Relaxed point defects in BiS2 (C2/m)

Each is one defect in a periodic cell, named by the atoms that it adds and removes. Nearby atoms may have rearranged, and its site needn't be the most stable one. Unless it was free, the lattice is the bulk crystal's, which may come from another functional.

One interstitial S atom (Bi16S33, charge +4), loosely relaxed in r2SCAN+rVV10:
49
Lattice="-7.9186 -6.0327 -0.0324 0.9394 -6.0327 9.0517 -6.9791 4.0218 9.0192" pbc="T T T"
S -6.984 -4.04 3.116
Bi -8.963 -5.971 3.405
S -4.56 -2.044 4.122
S -4.482 -6.033 4.169
S -10.513 -4.043 4.818
S -2.692 -1.826 4.899
Bi -6.058 0.018 5.486
Bi -6.06 -8.015 5.567
Bi -5.984 -4.027 5.556
S -8.006 -5.999 5.872
S -7.93 -2.041 5.864
S -0.032 -3.992 5.984
S -3.422 -7.933 7.555
S -3.322 -4.008 7.63
S -11.337 -2.004 7.566
S -3.383 -0.048 7.577
Bi -9.505 -4.237 7.861
Bi -9.518 0.296 7.936
Bi -9.381 -8.087 8.118
Bi -1.523 -5.945 8.096
S -5.72 -2.162 8.326
S -6.038 -5.997 8.548
S -6.049 2.047 8.518
S -6.042 -10.12 8.573
S -7.603 -1.958 8.92
S -7.893 1.982 9.438
S -7.877 -10.061 9.516
S -7.891 -5.921 9.458
Bi -4.501 -8.026 9.992
Bi -12.323 -1.96 10.029
Bi -4.333 0.092 10.031
Bi -4.409 -4.125 10.082
S -10.485 -4.005 10.422
S -10.524 0.036 10.405
S -10.532 -8.014 10.501
S -2.626 -6.101 10.526
S -7.675 -2.098 11.027
S -5.869 -1.91 11.819
S -6.137 -6.02 12.138
S -14.024 -4.006 12.151
Bi -8.013 -8.179 12.489
Bi -8.303 -4.366 12.677
Bi -8.211 0.305 12.732
S -11.597 -6.194 13.411
S -3.626 -3.828 13.407
S -9.553 -2.065 13.853
S -9.653 -6.277 13.975
S -7.016 -4.033 14.918
Bi -4.839 -2.055 15.298

One interstitial S atom (Bi16S33, charge -2), loosely relaxed in r2SCAN+rVV10:
49
Lattice="-7.9186 -6.0327 -0.0324 0.9394 -6.0327 9.0517 -6.9791 4.0218 9.0192" pbc="T T T"
S -7.037 -4.116 3.073
Bi -9.012 -6.099 3.459
S -4.515 -2.129 4.121
S -4.433 -6.109 4.201
S -10.448 -4.074 4.816
S -2.589 -2.128 4.788
Bi -6.006 -4.085 5.519
Bi -6.003 -8.086 5.585
Bi -6.024 -0.045 5.616
S -7.954 -2.099 5.781
S -7.981 -6.114 5.885
S -0.024 -4.035 5.94
S -3.355 -8.007 7.631
S -3.456 -4.322 7.589
S -3.357 0.13 7.637
S -11.21 -2.069 7.702
S -5.462 -2.317 7.851
Bi -9.444 0.075 7.88
Bi -1.777 -2.109 8.034
Bi -1.517 -6.038 8.273
Bi -9.296 -4.104 8.258
S -6.701 -0.719 8.425
S -6.034 -10.041 8.596
S -6.147 -6.169 8.582
S -5.959 2.356 8.672
S -8.018 -6.367 9.441
S -7.9 -9.98 9.49
S -7.817 1.941 9.496
Bi -4.999 -3.963 9.907
Bi -4.478 0.097 10.017
Bi -4.375 -8.034 10.11
S -7.646 -3.029 10.123
Bi -12.321 -1.909 10.075
S -2.782 -2.063 10.443
S -10.375 0.079 10.447
S -2.675 -6.005 10.605
S -10.594 -4.085 10.569
S -6.087 -6.087 12.151
S -13.947 -4.053 12.179
Bi -8.048 -8.11 12.421
S -6.016 -2.131 12.412
Bi -8.031 -4.076 12.514
Bi -7.955 -0.104 12.498
S -11.495 -6.156 13.337
S -3.543 -3.977 13.314
S -9.551 -6.257 13.943
S -9.483 -2.008 13.878
Bi -5.023 -2.074 14.828
S -6.955 -4.148 15.086

One interstitial S atom (Bi16S33, charge -4), loosely relaxed in r2SCAN+rVV10:
49
Lattice="-7.9186 -6.0327 -0.0324 0.9394 -6.0327 9.0517 -6.9791 4.0218 9.0192" pbc="T T T"
S -7.203 -4.019 3.032
Bi -9.123 -6.18 3.372
S -4.821 -6.009 3.962
S -4.552 -2.228 4.082
S -10.455 -4.118 4.767
S -2.646 -2.145 4.787
Bi -5.991 -7.915 5.396
Bi -6.088 -4.225 5.393
Bi -5.99 -0.135 5.588
S -8.115 -6.146 5.842
S -8.008 -2.042 5.784
S 0.065 -3.965 6.026
S -3.396 -8.025 7.644
S -3.501 -4.309 7.564
S -11.235 -2.059 7.716
S -3.378 0.162 7.652
S -5.515 -2.339 7.842
Bi -9.472 0.053 7.877
Bi -1.549 -6.046 8.043
Bi -1.787 -2.11 8.055
Bi -9.332 -4.051 8.29
S -6.717 -0.723 8.419
S -6.074 -10.001 8.609
S -6.182 -6.15 8.562
S -5.982 2.374 8.687
S -8.046 -6.351 9.44
S -7.956 -9.99 9.469
S -7.863 1.979 9.454
Bi -5.049 -3.94 9.917
Bi -4.56 0.152 10.011
Bi -4.367 -7.99 10.14
S -7.693 -2.989 10.186
Bi -12.381 -1.853 10.2
S -2.837 -2.049 10.436
S -10.396 0.069 10.439
S -2.675 -5.996 10.556
S -10.643 -4.044 10.59
S -6.055 -6.141 12.127
S -14.124 -4.201 12.114
Bi -8.083 -8.051 12.42
S -5.938 -2.119 12.423
Bi -8.008 -4.023 12.671
Bi -8.057 -0.339 12.74
S -11.498 -6.108 13.35
S -3.557 -3.951 13.326
S -9.568 -6.185 13.985
S -9.144 -2.201 14.215
Bi -4.979 -2.04 14.856
S -6.804 -4.239 15.099

One interstitial S atom (Bi16S33, charge +3, atomic moments summing to 0.7 μB), loosely relaxed in r2SCAN+rVV10:
49
Lattice="-7.9186 -6.0327 -0.0324 0.9394 -6.0327 9.0517 -6.9791 4.0218 9.0192" pbc="T T T"
S -6.973 -4.04 3.134
Bi -8.948 -5.987 3.411
S -4.538 -2.059 4.15
S -4.485 -6.033 4.186
S -10.497 -4.03 4.816
S -2.653 -1.843 4.906
Bi -6.032 0.01 5.481
Bi -6.042 -8.013 5.567
Bi -5.971 -4.039 5.575
S -7.995 -6.007 5.87
S -7.926 -2.019 5.852
S -0.019 -4.014 5.98
S -3.434 -7.926 7.574
S -3.324 -4.011 7.635
S -11.344 -2.01 7.576
S -3.361 -0.031 7.572
Bi -9.493 -4.218 7.876
Bi -9.524 0.292 7.916
Bi -9.38 -8.074 8.123
Bi -1.529 -5.953 8.09
S -5.698 -2.097 8.337
S -6.037 -6.005 8.541
S -6.052 2.055 8.527
S -6.042 -10.114 8.578
S -7.615 -1.912 8.876
S -7.902 1.975 9.442
S -7.88 -10.06 9.52
S -7.893 -5.937 9.461
Bi -4.496 -8.023 10.017
Bi -12.335 -1.966 10.04
Bi -4.374 0.074 10.008
Bi -4.439 -4.111 10.061
S -10.499 -4.009 10.411
S -10.529 0.036 10.399
S -10.55 -8.016 10.493
S -2.636 -6.085 10.529
S -7.712 -2.124 10.981
S -5.909 -1.922 11.819
S -6.126 -6.016 12.141
S -14.016 -4.009 12.156
Bi -8.002 -8.171 12.472
Bi -8.311 -4.36 12.696
Bi -8.198 0.263 12.727
S -11.61 -6.187 13.397
S -3.612 -3.824 13.397
S -9.548 -2.059 13.886
S -9.66 -6.299 13.975
S -7.013 -4.046 14.93
Bi -4.856 -2.042 15.27

Bi in place of one S atom (Bi17S31, charge +1), loosely relaxed in r2SCAN+rVV10:
48
Lattice="-7.9186 -6.0327 -0.0324 0.9394 -6.0327 9.0517 -6.9791 4.0218 9.0192" pbc="T T T"
S -7.028 -3.967 3.255
Bi -8.914 -5.989 3.47
Bi -4.659 -5.725 3.467
S -4.476 -2.146 4.283
S -10.419 -4.014 4.809
S -2.527 -2.036 4.864
Bi -5.973 -0.042 5.542
Bi -6.113 -8.134 5.76
Bi -5.944 -4.141 5.774
S -8.006 -6.08 5.942
S 0.024 -3.992 5.916
S -7.979 -1.886 5.948
S -11.211 -2.007 7.353
S -3.391 -4.052 7.597
S -3.382 -0.006 7.626
S -3.382 -8.09 7.662
Bi -9.397 -4.107 8.047
Bi -9.391 -0.042 7.997
Bi -9.487 -8.066 8.084
Bi -1.554 -6.083 8.113
S -6.098 -9.915 8.531
S -6.099 1.822 8.49
S -6.056 -6.065 8.572
S -6.04 -1.999 8.583
S -7.921 -10.075 9.497
S -7.905 -6.043 9.509
Bi -12.606 -2.12 9.485
S -7.902 -2.013 9.498
S -7.888 2.01 9.514
Bi -4.512 -4.031 9.986
Bi -4.453 -0.058 10.047
Bi -4.477 -8.028 10.084
S -10.629 -3.96 10.378
S -10.576 -8.079 10.482
S -2.632 -6.03 10.51
S -10.6 -0.001 10.507
S -5.994 -6.047 12.162
S -13.785 -3.862 12.233
S -5.981 -1.983 12.151
Bi -7.94 -3.957 12.456
Bi -7.971 0.029 12.499
Bi -8.012 -7.946 12.582
S -3.487 -4.044 13.228
S -11.465 -5.987 13.251
S -9.357 -1.967 13.729
S -9.52 -5.901 13.855
Bi -4.958 -2.073 14.539
S -6.957 -4.05 14.891

Bi in place of one S atom (Bi17S31, charge +3), loosely relaxed in r2SCAN+rVV10:
48
Lattice="-7.9186 -6.0327 -0.0324 0.9394 -6.0327 9.0517 -6.9791 4.0218 9.0192" pbc="T T T"
S -6.975 -3.998 3.144
Bi -8.993 -5.963 3.465
S -4.491 -2.039 4.149
S -4.487 -6.023 4.192
S -10.497 -3.946 4.815
S -2.606 -1.855 4.921
Bi -6.052 -7.987 5.536
Bi -5.984 0.005 5.502
Bi -5.941 -3.989 5.565
S -7.971 -5.963 5.886
S -0.004 -4.054 5.946
S -7.921 -1.959 5.911
S -3.525 -7.868 7.53
S -11.448 -2.137 7.545
Bi -9.853 0.158 7.472
S -3.229 -4.042 7.608
S -3.241 -0.03 7.617
Bi -9.449 -4.213 7.858
Bi -9.273 -8.055 8.148
Bi -1.545 -5.94 8.051
S -5.574 -2.011 8.285
S -6.023 -10.159 8.55
S -5.992 -5.987 8.542
S -5.956 1.844 8.541
S -7.696 1.142 9.389
S -7.849 -10.101 9.504
S -7.844 -5.92 9.466
Bi -7.712 -1.596 9.492
Bi -4.457 -8.014 10.039
Bi -4.436 -4.024 10.004
Bi -12.355 -1.974 10.075
Bi -4.255 0.016 10.053
S -10.541 -0.013 10.263
S -10.435 -3.952 10.412
S -10.442 -8.065 10.517
S -2.62 -6.083 10.503
S -6.47 -1.994 11.701
S -6.052 -6.007 12.146
S -14.035 -3.98 12.138
Bi -7.953 -8.077 12.483
Bi -8.106 -4.084 12.547
Bi -8.16 0.171 12.69
S -11.687 -6.189 13.381
S -3.611 -3.823 13.363
S -9.694 -6.164 13.8
S -9.541 -2.033 13.89
S -7.02 -4.07 14.928
Bi -4.914 -2.039 15.168

Bi in place of one S atom (Bi17S31, charge +5), loosely relaxed in r2SCAN+rVV10:
48
Lattice="-7.9186 -6.0327 -0.0324 0.9394 -6.0327 9.0517 -6.9791 4.0218 9.0192" pbc="T T T"
Bi -8.83 -6.081 3.148
S -7.005 -4.067 3.159
S -4.649 -2.165 4.115
S -4.477 -6.047 4.233
S -10.739 -4.145 4.601
S -2.76 -1.863 4.773
Bi -6.211 -0.001 5.439
Bi -5.902 -8.079 5.637
Bi -5.939 -4.031 5.591
S -8.233 -6.019 5.791
S -7.958 -2.003 5.904
S -0.021 -3.992 6.056
Bi -10.696 -5.919 6.478
S -3.392 -8.053 7.567
S -3.307 -3.979 7.569
S -11.206 -2.033 7.589
Bi -1.569 -6.119 8.093
Bi -9.46 0.08 8.062
Bi -9.245 -8.283 8.296
Bi -9.151 -3.707 8.328
S -6.002 -6.082 8.436
S -5.998 -10.138 8.554
S -5.899 -1.898 8.551
S -5.935 1.911 8.597
S -7.814 -5.989 9.419
S -7.717 -1.827 9.52
S -7.809 2.006 9.477
S -7.795 -10.083 9.559
Bi -4.504 -4.071 9.892
Bi -4.484 -8.067 9.965
Bi -12.332 -2.02 9.973
S -10.627 -7.995 10.476
S -2.66 -6.057 10.491
S -10.54 -4.102 10.494
S -10.532 0.004 10.453
Bi -4.65 -0.015 10.483
S -6.204 -6.101 12.09
S -13.965 -4.042 12.216
S -6.098 -1.842 12.246
Bi -8.154 -4.011 12.448
Bi -7.973 -8.026 12.497
Bi -8.026 -0.033 12.699
S -3.804 -3.91 13.096
S -11.465 -6.013 13.3
S -9.502 -5.96 13.837
S -9.534 -2.092 13.929
Bi -5.072 -2.011 14.745
S -6.996 -4.023 14.883

Bi in place of one S atom (Bi17S31, charge -1), loosely relaxed in r2SCAN+rVV10:
48
Lattice="-7.9186 -6.0327 -0.0324 0.9394 -6.0327 9.0517 -6.9791 4.0218 9.0192" pbc="T T T"
S -6.955 -4.011 3.141
Bi -8.903 -6.029 3.424
S -4.428 -6.017 4.176
S -4.438 -2.032 4.194
S -10.426 -4.038 4.79
S -2.507 -1.972 4.851
Bi -5.943 -8.02 5.549
Bi -5.935 -0.01 5.544
Bi -5.95 -4.019 5.581
S -7.909 -6.031 5.856
S -7.919 -2.014 5.862
S 0.042 -4.01 5.953
S -11.369 -2.002 7.52
S -3.397 -0.047 7.501
S -3.471 -7.883 7.573
S -3.295 -4.066 7.56
Bi -9.466 -3.963 8.038
Bi -9.487 0.014 7.967
Bi -9.44 -8.011 8.069
Bi -1.508 -6.044 8.122
S -5.847 -2.168 8.384
S -6.116 -6.107 8.536
S -6.051 -10.054 8.588
S -6.1 1.994 8.56
S -7.893 -10.007 9.527
S -7.953 -5.967 9.482
S -7.938 1.988 9.501
Bi -8.02 -1.925 9.737
Bi -4.561 -0.071 9.826
Bi -4.476 -4.018 9.894
Bi -12.444 -2.026 9.927
Bi -4.529 -8.015 9.964
S -10.584 -8.064 10.439
S -10.676 -4.118 10.393
S -10.63 0.011 10.383
S -2.628 -6.052 10.502
S -13.933 -4.02 12.133
S -6.027 -6.038 12.167
S -6.028 -2.016 12.229
Bi -7.982 -8.041 12.497
Bi -7.965 -4.023 12.505
Bi -7.948 0.029 12.535
S -11.439 -6.049 13.215
S -3.506 -4.026 13.239
S -9.505 -6.035 13.855
S -9.473 -2.012 13.85
Bi -5.001 -2.014 14.649
S -6.959 -4.036 14.95

Bi in place of one S atom (Bi17S31, charge +2, atomic moments summing to 0.7 μB), loosely relaxed in r2SCAN+rVV10:
48
Lattice="-7.9186 -6.0327 -0.0324 0.9394 -6.0327 9.0517 -6.9791 4.0218 9.0192" pbc="T T T"
S -6.981 -4.011 3.152
Bi -8.968 -6.006 3.462
S -4.483 -6.019 4.148
S -4.488 -2.064 4.175
S -10.493 -3.998 4.835
S -2.588 -1.912 4.912
Bi -6.036 -8.019 5.505
Bi -5.99 -0.002 5.483
Bi -5.947 -4.019 5.593
S -7.966 -6 5.891
S 0.024 -4.059 5.924
S -7.913 -1.999 5.908
S -3.474 -7.847 7.568
S -3.211 -4.126 7.608
S -11.37 -2.057 7.564
S -3.283 0.03 7.572
Bi -9.731 0.247 7.579
Bi -9.415 -4.171 7.998
Bi -9.378 -8.092 8.087
Bi -1.425 -6.019 8.195
S -5.565 -2.19 8.211
S -6.028 2.045 8.518
S -6.015 -10.101 8.562
S -6.021 -6.039 8.553
Bi -7.678 -1.626 9.442
S -7.888 1.75 9.367
S -7.845 -10.035 9.513
S -7.871 -5.989 9.484
Bi -4.372 0.002 9.942
Bi -4.437 -4.047 9.956
Bi -4.455 -8.015 10.08
Bi -12.36 -1.957 10.055
S -10.52 0.013 10.29
S -10.542 -4.036 10.445
S -10.515 -8.03 10.479
S -2.609 -6.079 10.562
S -6.448 -2.056 11.662
S -6.056 -6.058 12.139
S -14.022 -4.008 12.116
Bi -7.992 -8.11 12.518
Bi -8.118 -4.111 12.482
Bi -8.139 0.103 12.658
S -11.639 -6.217 13.396
S -3.605 -3.833 13.385
S -9.652 -6.142 13.843
S -9.539 -2.07 13.849
S -7.007 -4.043 14.851
Bi -4.864 -2.062 15.218

Bi in place of one S atom (Bi17S31, charge +4, atomic moments summing to 0.7 μB), relaxed in r2SCAN+rVV10:
48
Lattice="-7.9186 -6.0327 -0.0324 0.9394 -6.0327 9.0517 -6.9791 4.0218 9.0192" pbc="T T T"
S -7.001 -4.055 3.14
Bi -8.859 -6.061 3.209
S -4.611 -2.135 4.145
S -4.499 -6.042 4.202
S -10.667 -4.108 4.673
S -2.707 -1.893 4.811
Bi -6.207 -0.012 5.496
Bi -5.976 -8.037 5.624
Bi -5.97 -4.038 5.575
S -8.171 -6.039 5.799
S -7.984 -2.047 5.886
S -0.038 -3.991 6.01
Bi -2.92 0.128 6.581
S -3.397 -8.051 7.564
S -3.319 -3.973 7.578
S -11.19 -2.07 7.589
Bi -9.456 0.061 8.045
Bi -1.562 -6.116 8.073
Bi -9.245 -8.262 8.272
Bi -9.139 -3.772 8.315
S -5.994 -10.122 8.544
S -5.999 -6.074 8.465
S -5.898 -1.892 8.562
S -5.943 1.911 8.585
S -7.813 -6.036 9.449
S -7.801 -10.11 9.533
S -7.722 -1.777 9.526
S -7.825 2.013 9.45
Bi -4.488 -4.052 9.91
Bi -4.471 -8.063 9.967
Bi -12.334 -2.036 9.959
S -10.532 -0.003 10.441
S -10.607 -7.989 10.477
S -2.649 -6.049 10.484
S -10.55 -4.113 10.488
Bi -4.64 -0.027 10.498
S -6.167 -6.083 12.117
S -13.983 -4.042 12.19
S -6.084 -1.88 12.247
Bi -7.951 -8.021 12.463
Bi -8.139 -4.006 12.468
Bi -8.037 -0.035 12.63
S -3.745 -3.935 13.142
S -11.476 -5.991 13.288
S -9.512 -5.978 13.818
S -9.555 -2.071 13.897
Bi -5.072 -2.004 14.718
S -7.016 -3.984 14.89

S in place of one Bi atom (Bi15S33, charge +1), relaxed in r2SCAN+rVV10:
48
Lattice="-7.9186 -6.0327 -0.0324 0.9394 -6.0327 9.0517 -6.9791 4.0218 9.0192" pbc="T T T"
S -7.093 -4.309 3.295
S -8.49 -5.672 3.962
S -4.411 -5.912 4.255
S -4.487 -2.103 4.277
S -10.388 -3.905 4.867
S -2.541 -2.021 4.866
Bi -5.875 -8.097 5.406
Bi -5.982 0.018 5.536
Bi -5.748 -3.941 5.836
S -7.886 -1.997 5.83
S -7.894 -6.03 5.869
S 0.042 -3.998 5.863
S -3.364 -8.046 7.523
S -3.405 -4.06 7.574
S -11.332 -2.028 7.561
S -3.395 0.021 7.565
Bi -9.487 -8.066 8.029
Bi -9.493 -4.001 8.121
Bi -9.458 -0.023 8.08
Bi -1.478 -6.07 8.167
S -6.108 -10.16 8.535
S -6.128 -6.038 8.473
S -6.071 -2.062 8.526
S -6.083 1.982 8.532
S -7.935 -10.027 9.497
S -7.947 -6.07 9.461
S -7.904 -1.999 9.486
S -7.915 1.991 9.496
Bi -4.506 -8.027 9.857
Bi -12.497 -2.039 9.928
Bi -4.522 0 9.938
Bi -4.503 -4.056 9.984
S -10.594 -8.077 10.417
S -10.625 0.003 10.436
S -2.692 -6.097 10.491
S -10.619 -4.046 10.48
S -6.011 -5.997 12.141
S -13.957 -3.955 12.105
S -6.035 -2.015 12.138
Bi -8.002 -7.99 12.476
Bi -7.956 -3.94 12.457
Bi -8.056 0.159 12.483
S -11.43 -6.116 13.115
S -3.385 -4.06 13.229
S -9.516 -6.069 13.794
S -9.436 -1.953 13.863
Bi -5.117 -1.998 14.58
S -7.004 -4.03 14.899

S in place of one Bi atom (Bi15S33, charge +3), loosely relaxed in r2SCAN+rVV10:
48
Lattice="-7.9186 -6.0327 -0.0324 0.9394 -6.0327 9.0517 -6.9791 4.0218 9.0192" pbc="T T T"
S -6.936 -4.034 3.104
Bi -8.898 -6.026 3.465
S -4.393 -2.092 4.104
S -4.46 -6.038 4.209
S -10.462 -4.003 4.794
S -2.508 -1.943 4.888
Bi -5.933 -0.058 5.399
Bi -5.917 -3.997 5.497
Bi -5.977 -7.91 5.571
S -7.934 -5.982 5.884
S -7.906 -1.961 5.87
S -0.02 -4.056 5.954
S -3.459 -7.997 7.541
S -3.421 -3.952 7.64
S -11.505 -2.115 7.599
Bi -9.517 0.093 7.692
Bi -1.661 -5.892 7.812
S -3.371 0.033 7.776
Bi -9.504 -7.958 8.016
Bi -9.417 -4.102 8.171
S -6.05 -10.073 8.506
S -6.057 -6.103 8.541
S -6.223 -1.311 8.623
S -6.268 1.01 8.607
S -12.237 -1.585 9.419
S -7.818 -10.145 9.458
S -7.878 -6.004 9.493
S -7.973 -1.778 9.488
S -7.979 1.534 9.517
Bi -4.573 -7.962 9.944
Bi -4.295 -4.096 10.25
S -10.861 -0.306 10.186
S -2.602 -6.084 10.428
Bi -12.059 -5.926 10.426
S -10.407 -8.136 10.516
S -10.421 -3.879 10.548
S -6.035 -6.022 12.087
S -13.977 -4.057 12.147
S -6.093 -1.988 12.145
Bi -7.946 -8.142 12.48
Bi -8.023 -4.035 12.511
Bi -7.978 0.061 12.558
S -3.517 -3.977 13.169
S -11.439 -5.95 13.293
S -9.482 -6.103 13.832
S -9.52 -2.064 13.915
Bi -5.099 -1.988 14.53
S -6.957 -4.075 14.953

S in place of one Bi atom (Bi15S33, charge -1), loosely relaxed in r2SCAN+rVV10:
48
Lattice="-7.9186 -6.0327 -0.0324 0.9394 -6.0327 9.0517 -6.9791 4.0218 9.0192" pbc="T T T"
S -6.946 -3.981 3.166
Bi -8.852 -5.997 3.437
S -4.486 -6.003 4.185
S -4.44 -2.014 4.26
S -10.473 -4.047 4.835
S -2.487 -1.978 4.85
Bi -5.964 -8.029 5.502
Bi -5.979 -4.035 5.604
Bi -6.055 0.022 5.594
S -7.905 -6.034 5.885
S 0.024 -4.048 5.934
S -7.966 -2.001 5.929
S -11.554 -1.833 7.433
S -3.328 -4.02 7.575
S -3.374 -0.06 7.647
S -3.334 -8.009 7.731
Bi -1.456 -6.064 8.032
Bi -9.476 -8.038 8.088
Bi -9.481 -4.05 8.211
Bi -9.449 0.051 8.265
S -6.063 1.523 8.435
S -5.959 -9.686 8.593
S -6.004 -6.16 8.556
S -6.042 -2.115 8.577
S -13.196 -1.74 8.643
S -7.799 1.988 9.424
S -7.759 -10.026 9.495
S -7.857 -5.917 9.458
S -7.887 -2.069 9.518
Bi -4.481 -4.056 9.946
Bi -4.425 0.043 10.101
Bi -4.219 -8.062 10.286
S -10.536 -8.141 10.482
S -2.452 -5.961 10.492
S -10.606 -4.003 10.493
S -10.534 -0.07 10.569
S -13.981 -4.045 12.119
S -6.058 -2.029 12.111
S -6.062 -6.054 12.178
Bi -8.067 -4.048 12.424
Bi -8.019 0.001 12.532
Bi -7.979 -8.071 12.552
S -11.443 -6.012 13.157
S -3.523 -4.111 13.198
S -9.524 -5.994 13.847
S -9.536 -2.071 13.875
Bi -5.031 -2.062 14.488
S -7.021 -4.024 14.881

S in place of one Bi atom (Bi15S33, charge -3), loosely relaxed in r2SCAN+rVV10:
48
Lattice="-7.9186 -6.0327 -0.0324 0.9394 -6.0327 9.0517 -6.9791 4.0218 9.0192" pbc="T T T"
S -6.898 -4.138 3.187
Bi -8.83 -6.095 3.375
S -4.431 -6.042 4.244
S -4.444 -2.159 4.236
S -10.386 -4.09 4.777
S -2.507 -2.043 4.882
Bi -6.002 -0.026 5.495
Bi -5.911 -8.081 5.587
Bi -5.944 -4.09 5.679
S -7.908 -2.033 5.813
S -7.894 -6.141 5.872
S 0.082 -4.091 6.045
S -11.352 -1.773 7.475
S -3.259 -8.089 7.574
S -3.309 -4.064 7.595
S -3.391 0.106 7.574
Bi -9.477 -7.871 8.024
Bi -9.254 0.054 8.088
Bi -1.46 -6.081 8.17
Bi -9.569 -3.859 8.198
S -5.978 1.798 8.371
S -6.016 -5.999 8.499
S -5.968 -2.193 8.534
S -7.133 -8.883 9.227
S -7.889 -5.753 9.355
S -7.742 1.995 9.42
S -7.795 -1.98 9.478
Bi -4.29 -8.628 9.948
S -8.315 -10.395 9.99
Bi -4.405 -4.151 9.973
Bi -4.474 0.089 10.001
S -10.583 -7.997 10.414
S -2.678 -6.294 10.506
S -10.594 -4.049 10.53
S -10.244 -0.159 10.49
S -6.021 -6.092 12.089
S -13.913 -4.128 12.178
S -5.984 -2.032 12.188
Bi -7.909 -8.189 12.363
Bi -8.004 -4.091 12.387
Bi -7.93 -0.063 12.618
S -11.397 -6.077 13.193
S -3.455 -4.067 13.183
S -9.433 -6.09 13.738
S -9.474 -2.147 13.908
Bi -4.947 -2.062 14.632
S -6.954 -4.071 14.833
S -12.07 -6.834 17.385

S in place of one Bi atom (Bi15S33, charge +2, atomic moments summing to 0.7 μB), relaxed in r2SCAN+rVV10:
48
Lattice="-7.9186 -6.0327 -0.0324 0.9394 -6.0327 9.0517 -6.9791 4.0218 9.0192" pbc="T T T"
S -7.121 -4.326 3.285
S -8.518 -5.649 3.985
S -4.423 -5.875 4.276
S -4.493 -2.119 4.322
S -10.391 -3.883 4.873
S -2.551 -2.039 4.868
Bi -5.877 -8.109 5.378
Bi -5.983 0.023 5.548
S -7.876 -1.995 5.824
S -7.897 -6.036 5.877
Bi -5.755 -3.958 5.904
S 0.058 -3.987 5.883
S -3.367 -8.06 7.521
S -3.406 -4.062 7.566
S -11.338 -2.011 7.558
S -3.401 0.011 7.57
Bi -9.496 -8.045 8.03
Bi -1.497 -6.098 8.146
Bi -9.514 -3.992 8.102
Bi -9.447 -0.036 8.079
S -6.138 -10.168 8.543
S -6.118 -6.023 8.476
S -6.071 -2.082 8.521
S -6.073 2.008 8.536
S -7.944 -6.064 9.443
S -7.938 -10.035 9.492
S -7.902 -2.011 9.473
S -7.905 1.991 9.492
Bi -4.477 -8.019 9.869
Bi -12.492 -2.053 9.937
Bi -4.501 -4.054 9.985
Bi -4.512 0.004 9.958
S -10.587 -8.067 10.417
S -10.611 0.004 10.444
S -2.683 -6.099 10.486
S -10.628 -4.025 10.479
S -5.993 -5.985 12.14
S -13.959 -3.968 12.084
S -6.048 -2.007 12.127
Bi -7.994 -7.982 12.474
Bi -7.959 -3.964 12.457
Bi -8.03 0.154 12.473
S -11.418 -6.115 13.099
S -3.377 -4.067 13.222
S -9.51 -6.073 13.794
S -9.446 -1.953 13.83
Bi -5.101 -2.01 14.552
S -7.008 -4.016 14.903

S in place of one Bi atom (Bi15S33, charge -2, atomic moments summing to 0.7 μB), loosely relaxed in r2SCAN+rVV10:
48
Lattice="-7.9186 -6.0327 -0.0324 0.9394 -6.0327 9.0517 -6.9791 4.0218 9.0192" pbc="T T T"
S -6.904 -4.08 3.194
Bi -8.831 -6.054 3.391
S -4.478 -6.067 4.244
S -4.432 -2.11 4.26
S -10.424 -4.085 4.761
S -2.484 -2.01 4.87
Bi -6.007 -0.012 5.543
Bi -5.937 -8.082 5.592
Bi -5.97 -4.082 5.663
S -7.901 -6.101 5.88
S -7.938 -2.029 5.862
S 0.041 -4.134 6.014
S -11.336 -1.861 7.345
S -3.305 -4.016 7.591
S -3.384 0.021 7.606
S -3.41 -8.151 7.67
Bi -9.464 -7.92 8.039
Bi -1.52 -6.096 8.002
Bi -9.494 -3.943 8.187
Bi -9.374 0.046 8.172
S -5.998 1.794 8.448
S -5.976 -5.991 8.531
S -6.006 -2.12 8.55
S -6.915 -8.939 9.016
S -7.833 -5.773 9.42
S -7.785 1.994 9.418
S -7.849 -2.032 9.483
S -7.895 -10.591 9.697
Bi -4.412 -4.065 9.981
Bi -4.444 0.109 10.045
Bi -4.255 -8.28 10.189
S -10.508 -8.06 10.451
S -2.586 -6.154 10.469
S -10.577 -4.009 10.5
S -10.39 -0.114 10.527
S -6.028 -6.085 12.138
S -6.007 -2.026 12.141
S -13.953 -4.133 12.182
Bi -8.023 -4.064 12.383
Bi -7.931 -8.134 12.451
Bi -7.955 -0.058 12.592
S -11.403 -6.033 13.185
S -3.489 -4.133 13.165
S -9.453 -6.04 13.77
S -9.52 -2.158 13.905
Bi -4.98 -2.066 14.586
S -6.97 -4.053 14.853
S -12.049 -7.17 17.358
